Relaxed structures from a DFT study of an adlayer of (CH3)3CN on W(110)

They can include metastable forms and reference structures, such as a clean host or a free molecule. Learned potentials proposed many of the starting structures, and made any amorphous part.

A slab (C24H54N6W100), relaxed in rev-vdW-DF2 with the first 50 atoms held:
184
Lattice="13.7347 0 0 -4.5782 12.9492 0 0 0 25" pbc="T T F"
W 0 0 6
W 2.747 0 6
W 5.494 0 6
W 8.241 0 6
W 10.988 0 6
W -0.916 2.59 6
W 1.831 2.59 6
W 4.578 2.59 6
W 7.325 2.59 6
W 10.072 2.59 6
W -1.831 5.18 6
W 0.916 5.18 6
W 3.663 5.18 6
W 6.41 5.18 6
W 9.156 5.18 6
W -2.747 7.769 6
W 0 7.769 6
W 2.747 7.769 6
W 5.494 7.769 6
W 8.241 7.769 6
W -3.663 10.359 6
W -0.916 10.359 6
W 1.831 10.359 6
W 4.578 10.359 6
W 7.325 10.359 6
W 0.916 1.295 8.243
W 3.663 1.295 8.243
W 6.41 1.295 8.243
W 9.157 1.295 8.243
W 11.903 1.295 8.243
W 0 3.885 8.243
W 2.747 3.885 8.243
W 5.494 3.885 8.243
W 8.241 3.885 8.243
W 10.988 3.885 8.243
W -0.916 6.475 8.243
W 1.831 6.475 8.243
W 4.578 6.475 8.243
W 7.325 6.475 8.243
W 10.072 6.475 8.243
W -1.831 9.064 8.243
W 0.916 9.064 8.243
W 3.663 9.064 8.243
W 6.409 9.064 8.243
W 9.157 9.064 8.243
W -2.747 11.654 8.243
W 0 11.654 8.243
W 2.747 11.654 8.243
W 5.494 11.654 8.243
W 8.241 11.654 8.243
W 3.669 12.94 10.448
W 9.154 12.948 10.441
W 2.74 0.003 10.49
W 5.496 0 10.494
W -0.915 2.594 10.496
W 1.84 2.589 10.499
W 4.571 2.581 10.482
W 7.323 2.584 10.502
W 10.066 2.596 10.501
W -1.822 5.194 10.469
W 0.935 5.174 10.485
W 3.675 5.181 10.475
W 6.416 5.175 10.511
W 9.152 5.177 10.495
W 5.5 7.749 10.472
W -2.743 7.772 10.507
W -0.002 7.772 10.479
W 2.733 7.771 10.485
W 8.248 7.761 10.485
W -3.656 10.368 10.498
W -0.908 10.368 10.481
W 1.823 10.364 10.505
W 4.581 10.359 10.493
W 7.324 10.352 10.499
W 6.411 12.948 10.498
W 6.398 1.324 12.625
W -0.065 3.916 12.65
W 1.843 6.474 12.64
W 3.723 9.018 12.627
W -2.755 11.615 12.641
W 0.901 1.243 12.678
W 9.148 1.243 12.683
W 3.692 1.285 12.696
W 11.976 1.256 12.657
W 2.742 3.879 12.693
W 5.512 3.886 12.695
W 8.3 3.858 12.723
W 11.014 3.886 12.687
W -0.865 6.451 12.657
W 4.547 6.493 12.669
W 7.347 6.456 12.727
W 10.075 6.474 12.716
W -1.827 9.053 12.705
W 0.935 9.088 12.713
W 6.4 9.061 12.678
W 9.135 9.05 12.65
W -0.05 11.684 12.679
W 2.771 11.673 12.693
W 5.459 11.667 12.7
W 8.239 11.676 12.701
N 2.223 2.27 13.975
N 9.758 2.816 13.987
N 5.889 5.548 13.991
N -2.203 7.397 13.994
N 6.883 10.682 13.99
N 1.354 10.76 13.983
H 11.598 1.171 14.953
H 0.206 3.486 15.197
H 8.265 8.798 15.176
H 0.283 0.865 15.313
H 9.055 0.593 15.357
H 12.123 2.829 15.412
H 5.558 3.291 15.424
H 5.496 8.878 15.389
C 1.971 2.245 15.46
C 9.98 2.549 15.456
H 7.236 3.804 15.524
H -1.252 5.34 15.535
H 3.689 5.264 15.544
C 5.866 5.46 15.489
H 9.826 6.207 15.525
H -0.029 6.625 15.473
C -2.087 7.362 15.496
H -0.728 9.02 15.53
C 6.969 10.499 15.478
C 1.433 10.869 15.483
H 3.474 11.639 15.454
H 2.211 12.89 15.498
H 1.847 0.07 15.624
C 11.405 2.033 15.633
H 9.128 10.32 15.565
H -0.772 10.954 15.559
H 1.66 4.401 15.664
H 7.904 6.149 15.682
H 2.841 9.234 15.703
H -2.431 9.491 15.739
H 3.993 1.543 15.844
H 7.942 1.885 15.847
C 1.116 3.459 15.832
H 4.272 6.919 15.769
H 6.695 7.435 15.832
H 1.159 8.701 15.768
C 8.236 9.714 15.795
H 0.045 12.491 15.83
C 1.237 0.958 15.857
C 6.225 4.03 15.89
C -1.008 6.348 15.9
H 4.847 10.433 15.912
C 2.492 11.897 15.879
H 7.942 12.397 15.856
C 8.971 1.517 15.95
H 10.694 4.498 16.019
C 4.482 5.864 16.011
C -1.674 8.734 15.999
C 5.72 9.773 15.989
C 0.101 11.411 16.032
H 6.159 12.439 15.989
H 3.753 3.285 16.119
C 6.914 6.395 16.084
C 10.306 6.995 16.114
H 9.641 7.86 16.123
C 1.839 9.51 16.069
C 3.291 2.301 16.224
H 8.93 4.334 16.167
C 7.055 11.842 16.19
C 9.885 3.816 16.294
H 11.579 1.663 16.657
H 1.02 0.966 16.938
H 0.788 3.415 16.884
H 8.272 9.417 16.856
H 9.153 1.273 17.01
H 6.203 3.898 16.985
H -0.912 6.315 16.998
H 5.844 9.481 17.044
H 2.583 11.955 16.977
H 4.434 5.74 17.105
H -1.537 8.732 17.094
H 0.042 11.26 17.122
H 6.943 6.299 17.183
H 10.426 6.642 17.151
H 1.869 9.556 17.17
H 3.118 2.115 17.296
H 7.132 11.684 17.279
H 9.998 3.563 17.361

A slab (C24H54N6W100), relaxed in rev-vdW-DF2 with the first 50 atoms held:
184
Lattice="13.7347 0 0 -4.5782 12.9492 0 0 0 25" pbc="T T F"
W 0 0 6
W 2.747 0 6
W 5.494 0 6
W 8.241 0 6
W 10.988 0 6
W -0.916 2.59 6
W 1.831 2.59 6
W 4.578 2.59 6
W 7.325 2.59 6
W 10.072 2.59 6
W -1.831 5.18 6
W 0.916 5.18 6
W 3.663 5.18 6
W 6.41 5.18 6
W 9.156 5.18 6
W -2.747 7.769 6
W 0 7.769 6
W 2.747 7.769 6
W 5.494 7.769 6
W 8.241 7.769 6
W -3.663 10.359 6
W -0.916 10.359 6
W 1.831 10.359 6
W 4.578 10.359 6
W 7.325 10.359 6
W 0.916 1.295 8.243
W 3.663 1.295 8.243
W 6.41 1.295 8.243
W 9.157 1.295 8.243
W 11.903 1.295 8.243
W 0 3.885 8.243
W 2.747 3.885 8.243
W 5.494 3.885 8.243
W 8.241 3.885 8.243
W 10.988 3.885 8.243
W -0.916 6.475 8.243
W 1.831 6.475 8.243
W 4.578 6.475 8.243
W 7.325 6.475 8.243
W 10.072 6.475 8.243
W -1.831 9.064 8.243
W 0.916 9.064 8.243
W 3.663 9.064 8.243
W 6.409 9.064 8.243
W 9.157 9.064 8.243
W -2.747 11.654 8.243
W 0 11.654 8.243
W 2.747 11.654 8.243
W 5.494 11.654 8.243
W 8.241 11.654 8.243
W 0.002 0.003 10.439
W 3.67 12.941 10.445
W 2.745 0.001 10.492
W -0.914 2.593 10.496
W 1.844 2.587 10.504
W 4.577 2.584 10.487
W 7.32 2.589 10.503
W 10.064 2.599 10.504
W -1.827 5.188 10.474
W 0.935 5.171 10.481
W 3.672 5.176 10.477
W 6.411 5.179 10.518
W 9.151 5.183 10.501
W -2.746 7.77 10.508
W -0.009 7.767 10.467
W 2.732 7.772 10.477
W 5.499 7.753 10.472
W 8.247 7.763 10.494
W -3.653 10.369 10.498
W -0.908 10.368 10.478
W 1.824 10.362 10.496
W 4.582 10.357 10.496
W 7.325 10.352 10.498
W 0.923 12.946 10.491
W 6.41 12.946 10.493
W 6.404 1.328 12.626
W 11.974 1.269 12.644
W -0.872 6.433 12.648
W 1.831 6.463 12.624
W 3.725 9.03 12.631
W -2.741 11.613 12.643
W 0.907 1.248 12.693
W 9.153 1.24 12.679
W 3.706 1.274 12.683
W -0.069 3.907 12.651
W 2.738 3.865 12.701
W 5.522 3.908 12.724
W 8.289 3.867 12.717
W 11.008 3.879 12.702
W 4.536 6.503 12.652
W 7.338 6.469 12.743
W 10.071 6.487 12.728
W -1.828 9.045 12.705
W 0.929 9.066 12.68
W 6.4 9.08 12.694
W 9.134 9.059 12.657
W -0.034 11.667 12.684
W 2.78 11.68 12.681
W 5.474 11.674 12.698
W 8.258 11.696 12.685
N 2.258 2.212 13.982
N 9.711 2.809 13.984
N 5.84 5.613 14.016
N -2.15 7.401 14.007
N 1.397 10.685 13.957
N 6.935 10.695 13.985
H 3.382 9.516 15.248
H 9.397 0.444 15.302
H 11.735 1.659 15.262
H 8.299 8.848 15.278
H 3.523 5.996 15.443
H 0.172 7.73 15.402
H 3.223 12.073 15.408
H 1.218 0.168 15.513
C 2.192 2.117 15.485
C 9.786 2.588 15.479
C 5.696 5.706 15.514
H -0.248 6.014 15.465
C -1.982 7.333 15.503
H 4.455 7.501 15.503
H 9.229 10.354 15.523
C 1.568 10.678 15.45
C 7.097 10.657 15.479
H 8.204 12.52 15.525
H 7.958 1.446 15.592
H 0.092 1.554 15.584
H 4.389 1.995 15.56
H 9.01 4.604 15.57
H 11.186 5.257 15.564
H 1.954 8.529 15.636
H -2.249 9.518 15.571
H 1.628 12.844 15.618
H 3.546 0.45 15.731
H 11.82 3.373 15.7
H 6.396 3.652 15.707
H 0.907 3.846 15.73
H 2.632 4.248 15.721
H 6.903 7.485 15.692
H 5.574 9.119 15.707
H 4.64 3.857 15.781
H 9.841 6.407 15.811
C 2.448 9.488 15.84
H -0.277 9.636 15.832
C 8.317 9.813 15.818
H -0.45 11.397 15.817
C 1.067 1.179 15.926
C 9.02 1.322 15.851
C 11.256 2.445 15.874
H 7.827 5.984 15.864
C 4.415 6.47 15.879
C -0.524 7.011 15.851
H 4.987 10.78 15.928
C 2.241 11.972 15.896
H 6.471 12.691 15.897
C 3.507 1.515 16.002
C 10.897 6.203 16.037
C 7.348 12.055 16.035
C 1.901 3.504 16.064
C 5.593 4.298 16.088
C 6.877 6.469 16.105
C 5.83 10.103 16.122
C 0.208 10.568 16.122
C 9.118 3.744 16.236
C -2.462 8.624 16.176
H 10.191 8.569 16.319
H 8.122 3.457 16.587
H 9.097 1.13 16.934
H 11.35 2.156 16.934
H -0.387 7.013 16.945
H 2.724 9.526 16.907
H 8.367 9.603 16.898
H 1.047 1.106 17.026
H 4.298 6.502 16.976
H 2.392 11.976 16.988
H 3.566 1.597 17.1
H 9.705 4.05 17.113
H 11.009 6.107 17.13
H 7.572 11.997 17.113
H 1.912 3.478 17.166
H 5.628 4.312 17.191
H 6.783 6.541 17.202
H -1.998 8.745 17.167
H 5.959 10.005 17.212
H 0.316 10.585 17.219

A slab (C28H63N7W100), relaxed in rev-vdW-DF2 with the first 50 atoms held:
198
Lattice="13.7347 0 0 -4.5782 12.9492 0 0 0 25" pbc="T T F"
W 0 0 6
W 2.747 0 6
W 5.494 0 6
W 8.241 0 6
W 10.988 0 6
W -0.916 2.59 6
W 1.831 2.59 6
W 4.578 2.59 6
W 7.325 2.59 6
W 10.072 2.59 6
W -1.831 5.18 6
W 0.916 5.18 6
W 3.663 5.18 6
W 6.41 5.18 6
W 9.156 5.18 6
W -2.747 7.769 6
W 0 7.769 6
W 2.747 7.769 6
W 5.494 7.769 6
W 8.241 7.769 6
W -3.663 10.359 6
W -0.916 10.359 6
W 1.831 10.359 6
W 4.578 10.359 6
W 7.325 10.359 6
W 0.916 1.295 8.243
W 3.663 1.295 8.243
W 6.41 1.295 8.243
W 9.157 1.295 8.243
W 11.903 1.295 8.243
W 0 3.885 8.243
W 2.747 3.885 8.243
W 5.494 3.885 8.243
W 8.241 3.885 8.243
W 10.988 3.885 8.243
W -0.916 6.475 8.243
W 1.831 6.475 8.243
W 4.578 6.475 8.243
W 7.325 6.475 8.243
W 10.072 6.475 8.243
W -1.831 9.064 8.243
W 0.916 9.064 8.243
W 3.663 9.064 8.243
W 6.409 9.064 8.243
W 9.157 9.064 8.243
W -2.747 11.654 8.243
W 0 11.654 8.243
W 2.747 11.654 8.243
W 5.494 11.654 8.243
W 8.241 11.654 8.243
W -0.909 2.586 10.43
W 9.165 5.179 10.438
W 0.008 0.002 10.497
W 8.258 0.011 10.498
W 10.981 0.006 10.499
W 1.832 2.584 10.493
W 4.602 2.576 10.479
W 7.341 2.577 10.515
W 10.076 2.581 10.504
W 0.912 5.188 10.488
W 3.653 5.167 10.463
W 6.413 5.176 10.489
W 11.902 5.176 10.493
W -2.741 7.768 10.511
W 0.002 7.755 10.484
W 2.761 7.778 10.485
W 5.493 7.774 10.49
W 8.241 7.771 10.489
W -0.911 10.344 10.508
W 4.577 10.346 10.481
W -3.65 10.352 10.482
W 1.837 10.356 10.509
W 7.33 10.38 10.459
W -1.825 12.947 10.512
W 0.913 12.941 10.489
W 2.817 3.864 12.62
W 5.444 3.931 12.649
W 11.004 3.899 12.61
W 7.373 6.402 12.618
W 8.297 11.599 12.636
W 0.879 1.339 12.684
W 3.697 1.27 12.716
W 6.438 1.304 12.725
W 11.936 1.329 12.673
W 0.004 3.84 12.672
W 8.3 3.888 12.676
W -0.87 6.447 12.711
W 1.847 6.485 12.693
W 4.562 6.452 12.687
W 10.1 6.469 12.699
W 0.929 9.028 12.683
W 3.731 9.014 12.734
W -1.831 9.053 12.71
W 6.431 9.08 12.681
W 9.108 9.106 12.666
W 0.031 11.639 12.703
W 2.785 11.638 12.655
W -2.716 11.69 12.726
W 5.485 11.658 12.679
W 9.178 1.286 12.81
N 10.704 0.247 14
N 2.219 0.425 14.028
N 0.548 5.407 13.993
N 5.281 7.933 14.013
N 10.315 8.069 13.998
N 1.374 10.645 13.983
N 7.711 2.345 14.069
H 6.773 5.918 14.732
H 5.976 4.301 14.763
H 7.511 11.12 14.937
H 1.859 3.345 15.045
H 8.569 4.767 15.027
H 7.75 7.417 15.012
H 3.841 10.229 15.009
H 8.583 12.57 15.016
H 2.826 8.737 15.062
H 2.881 4.813 15.165
H -1.165 7.817 15.344
H -1.672 9.517 15.252
H 2.575 12.528 15.333
C 11.061 0.004 15.439
H 4.478 0.873 15.372
H 5.364 2.752 15.445
C 6.925 6.801 15.393
C 1.739 10.544 15.43
C 2.354 0.477 15.53
H 0.553 1.723 15.491
C 7.517 2.899 15.472
H -0.63 3.492 15.463
C 0.763 5.149 15.463
H 10.808 5.971 15.539
C 5.643 7.616 15.45
C 10.462 8.108 15.49
C 3.009 9.727 15.526
H 9.523 10.057 15.528
H -1.196 11.554 15.516
C 7.721 12.064 15.483
H 12.096 1.895 15.588
H 3.488 2.328 15.601
C 6.127 3.523 15.552
C 2.014 4.286 15.596
H 4.42 5.836 15.566
H 9.604 3.508 15.695
H 1.638 7.114 15.68
H 6.599 9.538 15.719
H 5.256 11.216 15.656
C 8.597 3.942 15.758
C -1.863 8.556 15.759
H 0.464 8.865 15.807
H -2.939 11.41 15.819
C 3.599 1.28 15.898
C -0.434 4.402 16.047
H -1.338 5.021 16.011
C 1.947 11.928 16.007
C -2.048 12.009 16.039
H 4.405 12.723 15.98
C 11.345 1.324 16.148
C 10.271 6.732 16.126
C 4.578 6.763 16.135
H 8.473 8.763 16.119
C 9.501 9.125 16.107
C 5.351 12.203 16.117
H 0.983 12.438 16.117
C 1.129 1.122 16.21
H 10.438 1.935 16.215
C 0.99 6.436 16.25
H 9.221 6.445 16.173
H 3.62 7.282 16.224
C 5.971 8.848 16.297
C 0.72 9.809 16.285
H 7.199 6.398 16.379
H 5.968 4.048 16.509
H 0.046 6.945 16.466
H -0.181 10.396 16.455
H 7.999 11.782 16.511
H 0.459 0.366 16.632
H 6.725 1.189 16.57
C 7.562 1.887 16.617
H 2.241 4.046 16.647
H 5.09 9.384 16.646
H 3.281 9.559 16.576
H 8.505 1.339 16.651
H 8.459 4.367 16.765
H -1.67 8.684 16.836
H 3.781 1.242 16.986
H 1.442 1.782 17.032
H 2.426 11.873 16.997
H -0.242 4.119 17.095
H 9.797 9.342 17.148
H -1.867 11.992 17.128
H 11.721 1.146 17.169
H 1.474 6.212 17.213
H 4.914 6.492 17.151
H 10.67 6.732 17.154
H 6.536 8.535 17.189
H 5.546 12.072 17.195
H 1.162 9.588 17.27
H 7.473 2.443 17.564

A slab (C28H63N7W100), relaxed in rev-vdW-DF2 with the first 50 atoms held:
198
Lattice="13.7347 0 0 -4.5782 12.9492 0 0 0 25" pbc="T T F"
W 0 0 6
W 2.747 0 6
W 5.494 0 6
W 8.241 0 6
W 10.988 0 6
W -0.916 2.59 6
W 1.831 2.59 6
W 4.578 2.59 6
W 7.325 2.59 6
W 10.072 2.59 6
W -1.831 5.18 6
W 0.916 5.18 6
W 3.663 5.18 6
W 6.41 5.18 6
W 9.156 5.18 6
W -2.747 7.769 6
W 0 7.769 6
W 2.747 7.769 6
W 5.494 7.769 6
W 8.241 7.769 6
W -3.663 10.359 6
W -0.916 10.359 6
W 1.831 10.359 6
W 4.578 10.359 6
W 7.325 10.359 6
W 0.916 1.295 8.243
W 3.663 1.295 8.243
W 6.41 1.295 8.243
W 9.157 1.295 8.243
W 11.903 1.295 8.243
W 0 3.885 8.243
W 2.747 3.885 8.243
W 5.494 3.885 8.243
W 8.241 3.885 8.243
W 10.988 3.885 8.243
W -0.916 6.475 8.243
W 1.831 6.475 8.243
W 4.578 6.475 8.243
W 7.325 6.475 8.243
W 10.072 6.475 8.243
W -1.831 9.064 8.243
W 0.916 9.064 8.243
W 3.663 9.064 8.243
W 6.409 9.064 8.243
W 9.157 9.064 8.243
W -2.747 11.654 8.243
W 0 11.654 8.243
W 2.747 11.654 8.243
W 5.494 11.654 8.243
W 8.241 11.654 8.243
W 6.415 5.176 10.43
W 2.75 7.763 10.438
W 5.502 0.014 10.464
W 10.994 0.006 10.489
W -0.9 2.592 10.508
W 1.845 2.594 10.484
W 4.568 2.591 10.489
W 7.331 2.591 10.493
W 10.076 2.586 10.512
W -1.821 5.171 10.482
W 0.919 5.175 10.511
W 3.665 5.183 10.493
W 9.157 5.172 10.497
W -0.002 7.769 10.49
W 5.503 7.769 10.504
W 8.233 7.775 10.498
W 10.97 7.759 10.459
W 4.596 10.349 10.515
W 7.32 10.34 10.498
W -3.65 10.366 10.481
W -0.92 10.36 10.491
W 1.836 10.358 10.489
W -4.574 12.946 10.509
W -1.835 12.934 10.486
W 3.683 12.932 10.479
W 6.452 1.237 12.62
W 10.141 6.442 12.636
W 4.571 6.456 12.61
W 1.001 9.044 12.618
W 2.687 11.687 12.649
W 0.953 1.295 12.684
W 3.657 1.278 12.693
W 9.191 1.273 12.717
W 11.927 1.272 12.703
W 10.964 3.845 12.727
W 0.01 3.89 12.711
W 2.786 3.852 12.711
W 5.536 3.896 12.671
W 8.187 3.906 12.684
W 7.304 6.433 12.673
W -0.972 6.509 12.666
W 1.845 6.451 12.7
W -1.838 9.042 12.682
W 3.68 9.008 12.678
W 9.151 9.073 12.679
W -2.678 11.609 12.734
W 5.494 11.625 12.726
W 8.268 11.625 12.655
W 0.015 11.678 12.687
W 6.425 9.048 12.81
N 13.309 0.337 13.983
N 4.237 2.864 13.993
N 9.493 2.949 14.028
N 0.406 5.719 13.998
N 7.919 7.956 13.999
N -1.151 10.515 14.015
N 4.936 10.078 14.07
H 1.247 9.786 14.727
H 2.514 11.069 14.76
H 9.337 5.866 15.03
H 10.335 7.366 14.971
H 0.161 8.363 15.009
H 2.929 8.471 15.023
H -3.804 11.097 15.021
H 6.62 2.331 15.05
H -2.726 12.543 15.072
H 5.586 0.872 15.165
H -0.373 3.592 15.257
H 7.336 11.552 15.341
C 13.523 0.034 15.433
H 9.817 0.672 15.377
H 1.399 3.687 15.355
C 8.255 7.708 15.442
C 0.468 9.346 15.39
H 3.775 12.16 15.44
H 11.594 2.458 15.522
C 4.55 2.749 15.463
C 9.486 2.806 15.531
H 7.711 4.091 15.488
H 5.631 4.626 15.461
C 0.415 5.574 15.491
H -1.738 5.795 15.526
H 2.543 5.97 15.543
C 9.513 6.848 15.503
C 4.346 10.079 15.472
C -0.728 10.283 15.452
C 3.298 11.186 15.549
C -3.604 12.05 15.535
H 8.116 1.123 15.598
C 5.786 1.866 15.598
H 6.841 6.082 15.587
H 0.54 12.032 15.558
H 2.996 1.262 15.677
H 4.455 7.908 15.7
H -2.227 8.748 15.729
H 9.482 9.442 15.685
H 0.951 1.795 15.781
C 0.466 4.097 15.766
H 11.15 4.15 15.826
C 3.715 8.717 15.757
C 9.139 1.367 15.899
H 7.768 9.752 15.94
C 10.88 3.11 16.044
C 4.846 4.13 16.047
H 3.954 4.767 16.016
C 7.704 12.339 16.015
H 11.488 0.135 16.131
C -0.868 6.14 16.1
C 1.643 6.22 16.128
C 7.102 6.994 16.139
H -0.878 7.23 16.096
C 8.566 9.032 16.117
C -0.276 11.572 16.133
C 3.415 2.1 16.249
C 8.471 3.751 16.208
H 1.559 7.305 16.174
H 6.213 7.632 16.175
H -1.085 12.3 16.229
C 0.152 1.244 16.276
C -1.776 9.566 16.305
H 0.942 9.222 16.375
H 13.036 1.9 16.452
H 2.617 2.816 16.466
H 9.853 6.679 16.538
H 2.748 11.165 16.505
H 6.086 1.732 16.65
H 8.961 4.635 16.626
C 5.312 10.37 16.621
H 5.698 11.389 16.576
H -3.361 11.852 16.587
H 6.139 9.658 16.662
H -2.568 10.22 16.665
H 0.406 3.876 16.843
H 3.263 8.711 16.762
H 9.231 1.209 16.988
H 7.954 3.239 17.033
H 7.917 11.901 17.003
H 10.954 2.944 17.133
H 5.181 4.044 17.094
H -0.972 5.802 17.146
H 0.1 11.345 17.146
H 3.79 1.718 17.212
H 1.776 5.845 17.157
H 7.377 6.72 17.17
H 8.714 8.906 17.203
H -1.287 9.132 17.192
H 0.521 0.909 17.259
H 4.752 10.273 17.565

A slab (C28H63N7W100), relaxed in rev-vdW-DF2 with the first 50 atoms held:
198
Lattice="13.7347 0 0 -4.5782 12.9492 0 0 0 25" pbc="T T F"
W 0 0 6
W 2.747 0 6
W 5.494 0 6
W 8.241 0 6
W 10.988 0 6
W -0.916 2.59 6
W 1.831 2.59 6
W 4.578 2.59 6
W 7.325 2.59 6
W 10.072 2.59 6
W -1.831 5.18 6
W 0.916 5.18 6
W 3.663 5.18 6
W 6.41 5.18 6
W 9.156 5.18 6
W -2.747 7.769 6
W 0 7.769 6
W 2.747 7.769 6
W 5.494 7.769 6
W 8.241 7.769 6
W -3.663 10.359 6
W -0.916 10.359 6
W 1.831 10.359 6
W 4.578 10.359 6
W 7.325 10.359 6
W 0.916 1.295 8.243
W 3.663 1.295 8.243
W 6.41 1.295 8.243
W 9.157 1.295 8.243
W 11.903 1.295 8.243
W 0 3.885 8.243
W 2.747 3.885 8.243
W 5.494 3.885 8.243
W 8.241 3.885 8.243
W 10.988 3.885 8.243
W -0.916 6.475 8.243
W 1.831 6.475 8.243
W 4.578 6.475 8.243
W 7.325 6.475 8.243
W 10.072 6.475 8.243
W -1.831 9.064 8.243
W 0.916 9.064 8.243
W 3.663 9.064 8.243
W 6.409 9.064 8.243
W 9.157 9.064 8.243
W -2.747 11.654 8.243
W 0 11.654 8.243
W 2.747 11.654 8.243
W 5.494 11.654 8.243
W 8.241 11.654 8.243
W 6.406 5.187 10.438
W 2.741 7.774 10.43
W 5.473 0.017 10.479
W 10.991 0.015 10.486
W 13.731 0.003 10.509
W 1.836 2.609 10.498
W 4.561 2.6 10.516
W 7.32 2.591 10.488
W 10.077 2.589 10.491
W 12.807 2.583 10.48
W -1.813 5.19 10.459
W 0.924 5.174 10.498
W 3.653 5.18 10.504
W 9.159 5.18 10.49
W -0.001 7.777 10.498
W 5.492 7.766 10.493
W 8.238 7.774 10.511
W 10.978 7.778 10.482
W -0.919 10.364 10.512
W 1.826 10.358 10.493
W 4.589 10.358 10.489
W 7.312 10.355 10.484
W 10.057 10.357 10.508
W -1.837 12.944 10.489
W 3.654 12.935 10.464
W 6.47 1.263 12.648
W 8.156 3.904 12.618
W -0.983 6.507 12.635
W 4.586 6.494 12.61
W 2.705 11.712 12.62
W 0.888 1.324 12.655
W 3.663 1.325 12.727
W 9.142 1.27 12.687
W 11.836 1.339 12.734
W 0.005 3.875 12.678
W 5.478 3.942 12.678
W 10.994 3.906 12.682
W 10.13 6.44 12.665
W 1.853 6.517 12.674
W 7.312 6.499 12.701
W 0.97 9.044 12.685
W -1.806 9.104 12.727
W 3.621 9.054 12.672
W 6.372 9.096 12.71
W 9.148 9.059 12.711
W -2.769 11.677 12.703
W -0.034 11.678 12.717
W 5.499 11.67 12.694
W 8.204 11.654 12.685
W 2.732 3.902 12.81
N 10.31 2.43 14.014
N 1.237 4.992 13.999
N 8.754 7.228 13.999
N -0.338 9.999 14.028
N 4.924 10.082 13.994
N -4.15 12.612 13.984
N 4.219 2.875 14.071
H 7.912 3.157 14.722
H 6.634 1.875 14.767
H 12.97 1.853 15.023
H 6.234 4.483 15.019
H 8.995 4.58 15.014
H -1.185 5.57 14.971
H -0.195 7.075 15.016
H 11.889 0.411 15.077
H 2.546 10.604 15.055
H 3.572 12.066 15.186
H 1.825 1.398 15.343
H 9.537 9.356 15.252
C 8.688 3.595 15.389
C 0.898 5.243 15.441
H 7.765 9.257 15.362
H -0.64 12.287 15.367
C -4.361 12.914 15.434
H 5.373 0.799 15.465
H 8.616 0.91 15.549
C 12.769 0.902 15.539
C 9.884 2.659 15.45
C 4.81 2.882 15.473
C -0.365 6.096 15.497
H 10.908 7.173 15.521
C 8.755 7.372 15.492
H 3.541 8.309 15.464
H 1.456 8.88 15.504
C -0.327 10.152 15.53
C 4.615 10.19 15.466
H -2.43 10.525 15.519
C 5.854 1.772 15.56
H 2.293 6.883 15.582
H 6.63 6.959 15.552
C 3.376 11.067 15.609
H 1.06 11.824 15.571
H -0.324 3.506 15.691
H 11.388 4.189 15.733
H 4.706 5.055 15.684
H 6.167 11.68 15.674
C 5.444 4.245 15.75
H -2.007 8.832 15.845
C 8.702 8.849 15.767
H 8.209 11.153 15.777
C 0.038 11.59 15.886
C 1.46 0.607 16.015
H 1.39 3.201 15.951
H 5.223 8.172 16.003
C 4.33 8.806 16.045
C -1.724 9.872 16.048
C 9.432 1.367 16.127
C 0.591 3.92 16.122
H 10.064 5.721 16.069
C 2.046 5.967 16.134
C 7.532 6.723 16.137
C 10.043 6.81 16.091
H -2.321 12.811 16.125
H 10.241 0.638 16.219
H 2.944 5.34 16.164
H 7.625 5.64 16.195
C 0.676 9.199 16.21
C 5.75 10.842 16.249
C 10.93 3.374 16.309
C 9.006 11.705 16.276
H 8.211 3.714 16.373
H 6.406 1.804 16.514
H -0.704 6.273 16.531
H 6.55 10.129 16.468
H -3.88 11.048 16.457
H 12.529 1.1 16.591
H 3.444 1.59 16.583
C 3.841 2.605 16.624
H 0.18 8.303 16.595
H 11.718 2.717 16.674
H 3.023 3.327 16.663
H 3.075 11.188 16.662
H 5.891 4.257 16.757
H 8.768 9.07 16.844
H 1.25 1.04 17.006
H -0.04 11.756 16.974
H 9.056 1.589 17.14
H 10.145 7.133 17.141
H 4.003 8.885 17.096
H 1.166 9.696 17.06
H -1.794 10.053 17.134
H 10.438 3.812 17.192
H 0.44 4.053 17.207
H 1.773 6.237 17.167
H 7.397 7.108 17.162
H 5.376 11.226 17.211
H 8.632 12.04 17.257
H 4.403 2.7 17.567
